Relaxed surfaces of FeBeSi (Pnma)

Miller indices refer to the conventional cell with roughly a = 5.7 Å, b = 2.9 Å, c = 7.3 Å. A slab's termination, or an adsorbate's site, needn't be the most stable one. Unless it was free, the lattice is the bulk crystal's, which may come from another functional.

A (001) slab (8 Be, 8 Fe and 8 Si atoms), relaxed in r2SCAN:
24
Lattice="2.7894 0 0 0 5.5604 0 0 0 27.7224" pbc="T T F"
Si 0.697 3.549 7.109
Be 0.697 0.589 7.216
Fe 2.092 2.076 8.218
Fe 2.092 4.877 8.42
Si 0.697 0.847 9.539
Be 0.697 3.347 9.462
Be 2.092 2.224 10.842
Si 2.092 4.719 10.788
Fe 0.697 0.695 11.904
Fe 0.697 3.476 12.115
Si 2.092 1.935 13.234
Be 2.092 5.001 13.175
Be 0.697 0.559 14.547
Si 0.697 3.625 14.488
Fe 2.092 2.085 15.608
Fe 2.092 4.865 15.818
Si 0.697 0.842 16.935
Be 0.697 3.336 16.88
Si 2.092 4.714 18.183
Be 2.092 2.213 18.26
Fe 0.697 0.684 19.303
Fe 0.697 3.484 19.504
Be 2.092 4.971 20.506
Si 2.092 2.012 20.613

A (013) slab (24 Be, 24 Fe and 24 Si atoms), relaxed in r2SCAN:
72
Lattice="5.5604 0 0 0 11.1837 0 0 0 23.5578" pbc="T T F"
Si 3.623 1.712 7.142
Si 0.837 5.318 7.08
Be 3.358 5.272 7.117
Si 4.718 7.304 7.142
Si 1.943 10.909 7.08
Be 4.982 10.863 7.117
Fe 2.102 3.47 7.192
Fe 0.678 9.062 7.192
Be 0.558 1.735 7.29
Fe 4.872 3.612 7.318
Be 2.223 7.327 7.29
Fe 3.468 9.204 7.318
Fe 2.083 1.308 8.911
Fe 0.698 6.9 8.911
Si 0.84 3.242 9.005
Be 3.358 3.199 8.974
Be 2.222 5.148 9.04
Si 4.735 5.131 9.011
Si 1.94 8.834 9.005
Be 4.983 8.791 8.974
Be 0.558 10.74 9.04
Si 3.605 10.723 9.011
Fe 4.858 1.454 9.094
Fe 3.483 7.046 9.094
Si 0.846 1.142 10.843
Be 3.333 1.102 10.803
Fe 0.7 4.804 10.769
Si 1.934 6.734 10.843
Be 5.008 6.694 10.803
Fe 2.081 10.395 10.769
Si 4.715 3.024 10.866
Be 2.228 3.067 10.907
Fe 3.48 4.955 10.94
Si 3.626 8.616 10.866
Be 0.552 8.659 10.907
Fe 4.861 10.547 10.94
Fe 0.7 2.724 12.618
Fe 2.08 8.316 12.618
Si 4.714 0.945 12.715
Be 5.008 4.612 12.651
Si 1.934 4.655 12.692
Si 3.627 6.537 12.715
Si 0.846 10.247 12.692
Be 3.332 10.203 12.651
Be 2.228 0.985 12.755
Fe 3.48 2.876 12.788
Be 0.553 6.577 12.755
Fe 4.861 8.467 12.788
Fe 0.703 0.633 14.464
Si 1.955 2.548 14.547
Be 5.002 2.531 14.517
Fe 2.078 6.225 14.464
Si 0.825 8.14 14.547
Be 3.338 8.123 14.517
Fe 3.478 0.779 14.647
Si 3.621 4.437 14.553
Be 0.577 4.48 14.584
Fe 4.863 6.371 14.647
Si 4.72 10.029 14.553
Be 2.203 10.072 14.584
Fe 2.092 4.067 16.24
Fe 0.688 9.659 16.24
Be 5.003 0.352 16.268
Be 3.338 5.944 16.268
Si 1.938 0.375 16.416
Be 0.578 2.407 16.441
Fe 4.883 4.209 16.366
Si 0.843 5.967 16.416
Be 2.202 7.999 16.441
Fe 3.458 9.801 16.366
Si 3.617 2.361 16.478
Si 4.723 7.953 16.478
